Relaxed structures: amorphous Zr62Hf38 oxynitride with 38% N

A learned potential made each cell by melting and quenching, and DFT then relaxed it at 0 K.

A cell of the glass, with its volume free (Hf14N24O38Zr23), relaxed in r2SCAN+rVV10:
99
Lattice="10.8107 0 0 0 10.8107 0 0 0 10.8107" pbc="T T T"
Hf 3.285 8.227 0
N 9.49 3.085 0.233
Zr 5.135 5.519 0.403
Hf 0.737 2.28 0.68
N 9.216 8.377 0.696
N 9.574 5.616 0.81
O 2.766 1.67 0.895
O 5.423 1.254 1.03
O 6.053 3.778 1.194
N 3.692 9.826 1.176
Hf 8.04 4.15 1.317
O 7.035 6.274 1.329
Zr 0.161 7.123 1.35
O 6.546 9.046 1.329
N 0.312 0.184 1.46
O 3.728 4.491 1.547
Zr 7.097 0.241 1.606
N 4.081 7.102 1.612
Hf 4.444 2.737 2.157
N 1.214 5.678 2.299
Zr 8.097 7.797 2.341
N 8.14 1.781 2.541
Zr 2.099 10.534 2.466
Hf 4.958 8.769 2.564
O 1.159 8.674 2.677
N 0.411 2.699 2.76
Zr 9.945 0.868 3.126
Zr 3.125 5.811 3.121
O 8.554 9.895 3.112
Zr 10.559 4.689 3.189
O 3.304 1.27 3.338
O 8.433 4.322 3.283
N 9.79 7.022 3.32
O 5.949 10.534 3.372
O 6.525 8.084 3.842
N 5.546 2.687 3.994
O 2.96 3.85 4.035
O 3.666 9.499 4.081
O 0.957 0.327 4.213
N 4.875 5.657 4.332
Hf 7.626 2.662 4.363
Zr 0.199 8.123 4.44
Zr 1.643 2.343 4.546
Hf 4.835 0.783 4.712
N 2.069 7.007 4.804
O 9.629 1.804 4.985
Zr 7.554 9.608 4.975
O 0.399 4.209 5.135
O 7.024 0.844 5.35
O 9.661 9.585 5.43
Hf 4.554 3.923 5.515
Zr 6.181 6.625 5.523
O 3.383 1.953 5.796
O 7.945 7.671 5.836
Hf 3.186 8.444 5.786
O 8.155 3.814 6.102
O 10.636 7.172 6.348
Hf 1.319 5.797 6.465
Zr 10.59 0.077 6.646
O 0.985 1.784 6.632
N 1.736 9.78 6.614
Zr 10.051 3.197 6.722
N 4.941 7.815 6.678
N 4.755 10.638 6.654
O 5.759 2.676 6.817
O 3.118 4.636 6.899
N 5.78 5.238 6.95
O 7.392 9.836 7.118
Zr 2.977 0.538 7.339
Zr 6.536 0.878 7.475
O 9.18 1.346 7.516
Zr 9.072 8.046 7.54
N 2.411 7.111 7.656
N 0.605 4.387 7.853
Hf 7.026 3.977 7.957
Hf 4.25 6.169 8.02
Hf 1.436 8.698 8.409
Zr 5.597 8.951 8.364
N 10.321 9.582 8.378
O 9.024 3.714 8.497
Zr 2.387 3.681 8.819
O 7.378 8.047 8.82
O 3.214 1.806 8.937
N 9.642 6.609 8.943
O 6.984 2.205 9.008
N 3.09 9.794 9.156
O 5.692 10.786 9.261
O 4.04 4.754 9.522
Zr 8.946 1.796 9.6
Hf 10.338 4.719 9.742
N 4.811 7.386 9.661
O 0.086 1.125 9.809
O 6.962 5.102 9.781
Zr 8.121 6.858 10.257
Zr 4.001 0.512 10.456
N 1.321 3.969 10.453
O 1.204 8.22 10.545
Zr 10.239 9.962 10.64
O 8.429 0.178 10.769

A cell of the glass, with its volume free (Hf14N24O40Zr24), relaxed in r2SCAN+rVV10:
102
Lattice="11.0071 0 0 0 11.0071 0 0 0 11.0071" pbc="T T T"
Hf 8.099 5.71 0.369
Zr 3.234 6.066 0.386
O 4.36 1.756 0.659
Hf 2.407 2.508 0.759
Zr 3.237 10.089 0.8
O 6.749 2.264 0.872
O 4.974 8.945 0.943
Hf 8.309 0.948 1.04
O 10.237 7.074 1.21
N 8.312 9.842 1.199
Zr 5.268 3.593 1.473
O 1.262 9.392 1.459
N 9.208 4.594 1.648
N 7.345 7.161 1.656
O 1.162 3.855 1.949
O 1.868 6.64 1.875
O 4.477 5.85 2.092
Hf 6.596 9.263 2.095
Zr 10.911 5.443 2.488
Zr 9.27 8.272 2.606
N 3.531 2.821 2.698
O 3.191 10.77 2.733
N 8.747 1.571 2.915
N 6.413 4.202 3.193
Hf 6.243 6.349 3.16
O 6.07 10.875 3.238
Zr 8.447 3.497 3.254
Zr 1.256 10.235 3.336
N 0.675 1.21 3.442
O 10.242 9.857 3.426
Zr 3.151 6.633 3.639
Zr 4.363 1.139 3.735
Zr 1.627 2.921 3.728
N 7.563 8.53 3.872
O 10.247 4.121 4.097
N 10.074 6.969 4.077
O 2.032 8.389 4.133
O 4.914 7.634 4.176
Zr 9.822 0.678 4.363
O 1.512 5.671 4.409
O 2.87 1.604 5.041
N 4.23 5.197 5.084
O 6.945 6.014 5.058
O 4.476 10.397 5.183
O 5.313 2.282 5.271
Zr 6.503 9.964 5.259
Hf 6.178 4.09 5.413
Hf 0.614 7.405 5.386
O 8.284 10.844 5.459
N 8.029 3.154 5.572
Zr 8.483 7.321 5.576
O 1.068 3.393 5.673
N 0.947 10.279 5.656
O 2.995 7.303 6.113
Zr 2.89 9.523 6.106
Zr 9.972 3.783 6.188
Zr 2.574 4.793 6.215
N 10.187 1.605 6.303
Hf 5.136 6.903 6.278
O 6.731 8.264 6.39
Zr 1.334 1.378 6.525
N 10.088 8.059 6.697
O 9.213 5.645 6.774
O 6.244 0.371 6.991
Zr 8.088 1.346 7.031
Zr 4.508 1.57 7.052
O 0.984 6.152 7.054
N 3.088 0.173 7.339
O 5.989 5.297 7.295
O 2.655 2.906 7.488
Hf 10.701 9.854 7.549
O 4.464 8.35 7.759
O 1.679 8.981 7.833
N 3.388 5.284 8.029
O 10.964 3.885 8.184
O 8.953 10.657 8.19
Hf 10.31 6.551 8.311
N 0.662 0.591 8.436
Zr 2.723 7.231 8.474
O 8.63 2.461 8.556
N 5.315 2.651 8.649
Zr 1.782 4.23 9.115
Hf 5.153 4.723 9.082
Hf 2.362 10.587 9.118
Hf 10.448 2.004 9.278
N 10.448 8.633 9.46
O 7.149 8.384 9.624
O 9.04 5.98 9.683
Zr 5.183 8.665 9.745
N 1.322 6.206 9.862
N 4.467 6.7 9.923
N 4.404 10.665 9.88
Zr 8.577 9.644 9.979
O 7.285 0.257 10.245
Hf 5.616 1.298 10.164
N 2.627 8.675 10.284
O 0.921 2.912 10.396
N 3.416 4.109 10.776
O 9.844 0.993 10.866
O 6.33 4.755 10.905
O 2.121 0.608 10.978
Zr 0.713 7.992 10.992

A cell of the glass, with its volume free (Hf15N24O40Zr23), relaxed in r2SCAN+rVV10:
102
Lattice="10.8203 0 0 0 10.8203 0 0 0 10.8203" pbc="T T T"
Zr 8.313 2.44 0.123
Hf 10.542 5.077 0.157
O 8.874 6.267 0.189
O 5.426 9.955 0.306
Zr 3.483 0.073 0.401
O 0.203 9.591 0.608
Hf 7.542 7.549 0.82
N 1.794 1.064 0.931
O 2.972 8.901 1.036
O 0.867 3.701 1.166
Hf 5.245 4.674 1.177
O 7.403 0.727 1.343
Zr 9.138 10.238 1.346
N 3.779 6.152 1.44
N 0.79 6.612 1.408
O 9.246 3.863 1.46
N 3.551 3.48 1.604
O 5.414 8.211 1.99
Zr 2.192 4.941 2.272
O 6.824 5.922 2.276
Hf 6.166 10.331 2.348
O 4.342 0.494 2.413
N 10.16 0.833 2.436
N 7.752 8.929 2.474
Zr 1.041 10.523 2.591
Zr 3.291 7.765 2.691
Hf 10.619 2.733 2.847
O 5.816 3.43 2.79
O 10.2 9.14 3.088
Zr 4.155 2.438 3.275
Zr 8.363 4.873 3.255
Zr 0.209 7.176 3.363
O 8.634 2.819 3.564
O 1.936 3.217 3.598
O 10.668 4.88 3.567
N 1.796 8.808 3.611
Hf 6.22 7.312 3.748
N 8.939 6.82 3.926
N 2.17 6.084 4.069
O 6.844 10.475 4.338
N 4.399 8.215 4.364
O 1.499 0.422 4.497
Hf 8.697 9.24 4.503
O 5.34 5.777 4.751
O 10.666 2.609 4.919
O 4.255 0.765 5.08
O 4.128 3.356 5.139
Hf 2.975 9.79 5.122
Hf 1.168 4.312 5.227
N 7.8 4.601 5.339
O 9.413 0.128 5.381
O 7.175 7.962 5.448
Zr 8.577 2.666 5.553
Hf 3.576 6.669 5.57
O 6.611 2.219 5.985
Hf 8.847 6.309 6.048
Hf 5.754 4.235 6.132
Zr 6.098 0.193 6.206
Zr 0.296 0.851 6.252
N 10.045 8.094 6.281
N 2.408 8.208 6.485
O 4.764 9.466 6.526
Hf 3.465 1.969 6.615
O 1.568 2.781 6.649
N 10.529 5.177 6.657
O 2.303 5.458 6.728
O 2.343 0.117 6.89
O 9.756 2.214 7.214
O 4.854 6.311 7.232
Zr 0.781 7.045 7.257
Zr 6.268 7.946 7.352
N 4.22 3.601 7.625
N 7.346 9.839 7.57
O 4.942 1.022 7.803
N 7.941 6.873 7.905
O 6.722 4.175 8.008
Zr 3.301 9.251 8.082
O 10.569 10.525 8.052
Hf 0.053 3.634 8.201
Zr 9.296 8.899 8.176
Hf 3.283 5.309 8.6
N 0.003 7.686 9.048
O 5.221 8.842 8.956
Zr 5.441 2.793 9.073
O 1.136 2.107 9.179
N 3.02 7.317 9.334
Zr 7.66 5.351 9.355
O 7.102 1.529 9.477
N 1.412 4.747 9.511
N 9.355 3.962 9.584
Zr 6.757 10.35 9.561
N 2.318 10.012 9.671
Zr 0.586 0.332 9.902
O 4.215 4.295 10.093
O 4.049 1.708 10.2
N 8.196 9.114 10.332
N 6.164 6.522 10.457
O 9.538 0.911 10.564
Zr 1.347 8 10.555
Zr 2.422 2.967 10.688
O 6.688 3.769 10.713
Zr 4.586 7.776 10.736

A cell of the glass, with its volume free (Hf14N24O38Zr23), relaxed in r2SCAN+rVV10:
99
Lattice="10.8544 0 0 0 10.8544 0 0 0 10.8544" pbc="T T T"
O 4.478 2.974 0.08
O 5.809 9.073 0.263
Hf 0.707 8.2 0.379
Hf 5.37 5.024 0.524
Zr 7.916 8.705 0.482
N 3.051 8.341 0.561
O 3.72 0.249 1.057
N 3.371 5.627 1.144
N 9.665 7.505 1.099
N 6.889 6.316 1.221
O 0.798 10.231 1.223
Hf 10.721 3.09 1.391
O 9.393 4.674 1.403
N 6.327 0.774 1.523
N 9.102 10.351 1.477
O 6.513 3.437 1.591
N 1.957 2.403 1.689
Zr 5.224 9.703 2.137
O 9.282 2.19 2.412
Zr 2.172 0.419 2.51
Hf 2.621 4.268 2.478
Zr 3.038 7.414 2.502
N 1.036 7.747 2.499
O 7.227 8.982 2.581
Zr 7.966 0.577 2.801
Hf 10.421 6.303 2.785
N 0.593 4.418 2.913
Zr 10.402 9.441 2.935
Zr 5.263 1.883 2.978
O 4.975 7.789 3.049
Zr 7.909 3.965 3.092
Zr 6.786 6.999 3.217
O 3.299 9.544 3.158
O 4.32 3.637 3.254
O 8.576 5.944 3.539
O 3.536 1.128 3.91
O 3.051 5.838 3.935
O 0.801 10.59 3.913
N 6.968 2.25 4.014
O 5.742 10.627 3.964
O 6.246 5.127 4.143
O 10.029 7.982 4.272
O 8.878 10.55 4.431
Hf 0.177 3.839 4.911
N 8.951 3.845 4.999
O 10.801 5.828 5.029
Zr 4.32 4.662 5.074
Hf 3.821 10.224 5.111
O 7.409 7.571 5.221
O 0.379 1.869 5.385
O 2.402 3.658 5.417
Zr 6.922 9.628 5.571
Zr 8.625 5.973 5.725
O 2.517 8.661 5.662
Zr 0.622 7.705 5.771
Zr 7.362 2.745 6.038
Zr 10.051 0.287 6.105
N 5.085 8.973 6.149
N 6.284 0.721 6.538
O 5.127 3.256 6.452
N 3.036 0.496 6.748
O 4.77 5.88 6.652
Hf 1.877 2.279 6.846
Hf 3.776 7.631 6.924
N 0.156 9.416 6.858
O 7.461 4.805 7.002
O 1.874 6.529 7.045
N 8.353 9.831 7.06
N 8.829 1.746 7.169
N 9.907 6.861 7.212
O 0.406 3.8 7.309
Hf 4.774 1.448 7.642
O 0.5 1.032 7.875
Hf 1.754 10.117 7.998
Zr 5.796 4.643 8.162
Zr 0.371 5.685 8.232
Zr 7.568 0.448 8.34
Zr 9.443 8.67 8.321
O 3.025 2.695 8.52
O 6.209 2.642 8.594
N 3.251 8.596 8.658
Zr 9.951 2.697 8.773
O 5.494 0.399 9.315
O 9.717 4.646 9.366
N 4.767 5.777 9.514
O 2.587 0.245 9.621
O 8.27 7.345 9.596
O 0.257 9.47 9.581
N 8.503 9.944 9.749
N 8.49 1.728 10.012
N 1.058 6.577 9.968
O 6.971 4.439 10.074
Hf 3.086 6.751 10.136
Zr 4.098 9.774 10.165
N 0.401 2.193 10.407
Hf 2.664 2.03 10.515
Zr 10.017 0.209 10.679
Zr 6.533 2.195 10.731
Hf 8.464 5.718 10.725

A cell of the glass, with its volume free (Hf14N24O40Zr24), relaxed in r2SCAN+rVV10:
102
Lattice="11.0368 0 0 0 11.0368 0 0 0 11.0368" pbc="T T T"
Zr 1.624 10.245 0.091
O 9.465 5.375 0.291
Hf 10.136 7.327 0.265
Zr 5.605 2.047 0.5
O 5.828 0.024 0.581
O 6.708 4.056 0.581
O 8.303 8.209 0.576
O 0.024 9.162 0.635
Zr 0.604 2.363 0.822
Zr 4.859 9.387 0.789
Zr 5.763 5.8 0.905
Hf 2.604 6.539 0.856
O 2.871 8.501 0.918
O 7.773 1.714 0.962
Hf 8.616 3.785 1.304
N 1.194 0.362 1.97
O 10.095 2.125 2.318
O 1.43 5.711 2.295
N 4.175 5.942 2.259
N 4.568 2.631 2.462
O 5.913 8.697 2.516
O 4.019 10.455 2.488
O 1.731 2.907 2.568
N 7.066 6.158 2.615
N 10.125 7.61 2.637
Hf 8.004 8.032 2.587
Hf 10.795 9.576 2.636
Hf 8.325 1.061 2.778
Hf 3.094 1.173 2.928
O 9.576 4.651 2.936
N 8.841 10.089 2.868
O 7.584 3.102 3.204
Hf 2.792 4.567 3.409
O 6.623 0.733 3.632
Hf 10.777 5.953 3.727
Hf 0.233 1.39 3.948
Zr 5.323 6.677 3.863
Zr 5.399 10.123 4.028
Zr 5.682 2.628 4.157
Hf 7.982 4.807 4.379
O 4.46 0.854 4.626
O 2.072 1.174 4.636
O 7.431 8.342 4.626
N 0.057 10.291 4.551
O 9.21 1.089 4.716
N 5.919 4.845 4.73
O 1.236 5.041 4.769
O 3.533 6.017 4.76
O 3.503 3.365 4.986
N 4.516 8.642 5.188
Zr 8.704 9.988 5.159
N 9.425 6.029 5.303
O 0.096 2.799 5.362
O 8.069 3.553 6.011
N 6.911 10.44 6.104
Zr 3.433 1.506 6.333
Zr 3.171 7.37 6.255
Zr 4.522 4.646 6.373
Hf 9.469 2.182 6.523
O 5.485 2.733 6.494
O 9.625 8.81 6.536
Hf 0.521 9.873 6.464
O 1.175 7.934 6.608
Zr 6.234 8.374 6.565
Zr 1.052 4.197 6.701
N 5.089 6.646 6.867
N 2.177 11.016 7.063
O 10.499 0.409 7.189
O 2.699 5.383 7.195
Zr 9.376 6.786 7.257
N 2.416 2.786 7.699
O 4.558 0.565 7.801
O 7.525 7.292 7.842
N 8.114 1.614 7.912
O 0.099 5.703 7.91
Zr 6.499 0.134 7.984
N 10.764 3.013 7.977
Zr 6.946 3.423 8.009
Zr 0.958 1.306 8.332
N 3.167 7.829 8.447
N 5.704 9.174 8.413
O 5.12 4.535 8.456
O 8.49 4.754 8.515
Zr 3.44 9.951 8.498
Zr 1.083 7.667 8.777
Hf 4.826 6.773 8.979
N 1.245 9.659 9.096
N 9.751 7.643 9.312
Zr 3.184 3.845 9.544
Zr 10.261 4.443 9.514
O 7.96 10.439 9.528
N 6.506 2.139 9.637
Zr 7.65 8.443 9.636
Zr 8.409 1.365 9.973
O 0.984 1.055 10.353
O 3.575 10.42 10.432
O 1.294 3.856 10.453
N 3.86 5.617 10.523
O 0.987 6.707 10.622
O 3.803 2.425 10.67
N 5.871 7.573 10.7
N 9.787 2.818 10.802

A cell of the glass, with its volume free (Hf15N24O40Zr23), relaxed in r2SCAN+rVV10:
102
Lattice="11.0652 0 0 0 11.0652 0 0 0 11.0652" pbc="T T T"
Hf 6.364 4.226 0.109
O 10.57 0.221 0.247
Zr 1.059 4.186 0.421
O 7.035 8.886 0.391
N 2.242 0.574 0.767
N 4.817 2.956 0.774
Zr 5.387 7.439 0.758
Zr 0.564 7.755 0.825
Zr 8.572 6.99 0.936
O 4.91 0.035 1.134
Zr 8.709 10.324 1.191
O 5.048 5.54 1.276
O 8.582 1.409 1.444
Zr 3.058 9.714 1.372
O 2.716 7.573 1.535
N 9.851 8.605 1.637
O 11.044 2.861 1.664
Hf 9.018 3.461 1.654
N 9.653 5.457 1.839
Zr 0.532 0.906 2.019
N 2.409 4.629 1.957
O 7.03 4.005 2.178
O 7.044 7.137 2.173
Zr 4.303 4.012 2.345
O 4.856 8.69 2.427
N 0.534 7.2 2.938
O 1.531 9.927 2.872
N 7.615 10.166 2.905
Hf 5.656 10.543 2.955
N 10.126 10.937 3.036
Hf 2.318 6.345 3.111
Zr 8.434 0.992 3.614
O 8.956 3.082 3.599
Zr 10.484 8.958 3.588
O 6.305 1.374 3.688
O 3.962 0.195 3.905
O 1.326 1.497 3.879
Hf 10.377 5.703 3.86
Zr 6.701 7.706 4.076
N 5.939 5.778 4.242
O 8.861 7.72 4.242
O 3.742 3.274 4.34
Hf 7.307 4.225 4.265
N 0.931 4.719 4.544
Zr 2.172 10.769 4.697
O 5.847 9.406 4.848
O 3.122 6.325 4.959
Hf 4.964 1.643 5.176
Zr 1.771 2.963 5.18
N 8.885 5.124 5.387
O 8.69 1.391 5.515
O 11.041 7.16 5.484
O 6.062 3.396 5.587
O 2.331 9.025 5.575
Zr 4.596 5.029 5.671
O 0.121 10.459 5.718
O 2.986 1.183 6.112
Zr 9.031 7.092 6.312
O 7.124 7.71 6.315
Zr 1.531 5.875 6.397
N 5.564 0.513 6.699
O 0.409 2.249 6.681
Hf 9.972 0.74 6.815
Hf 6.406 9.739 6.779
N 2.777 4.221 6.952
Zr 0.957 9.013 7.055
O 8.376 10.293 7.119
Zr 9.315 4.13 7.241
N 5.191 5.94 7.306
N 0.075 4.885 7.678
N 10.189 8.142 7.732
Hf 3.815 0.313 7.888
O 9.028 2.234 8.106
N 1.764 7.162 8.143
N 8.627 5.832 8.164
O 4.812 9.48 8.226
N 2.223 10.036 8.294
Zr 1.403 3.05 8.466
Zr 6.593 6.599 8.585
N 10.521 10.99 8.709
Zr 3.913 5.189 8.828
O 7.09 8.705 8.754
Hf 10.721 6.523 8.915
Zr 9.141 9.47 8.897
N 2.62 1.477 9.178
O 5.615 4.281 9.343
Hf 3.127 8.403 9.285
O 5.149 0.666 9.542
N 4.601 6.887 9.763
O 2.411 4.211 9.925
Hf 1.199 11.06 9.946
Zr 9.406 1.69 10.041
N 0.07 2.799 10.033
Hf 6.084 10.009 10.039
O 8.011 10.917 10.208
O 9.693 7.793 10.299
O 7.066 6.206 10.731
O 8.183 3.343 10.784
O 0.521 6.03 10.768
N 1.688 9.132 10.795
O 4.379 9.137 10.849
Hf 3.939 1.417 10.967
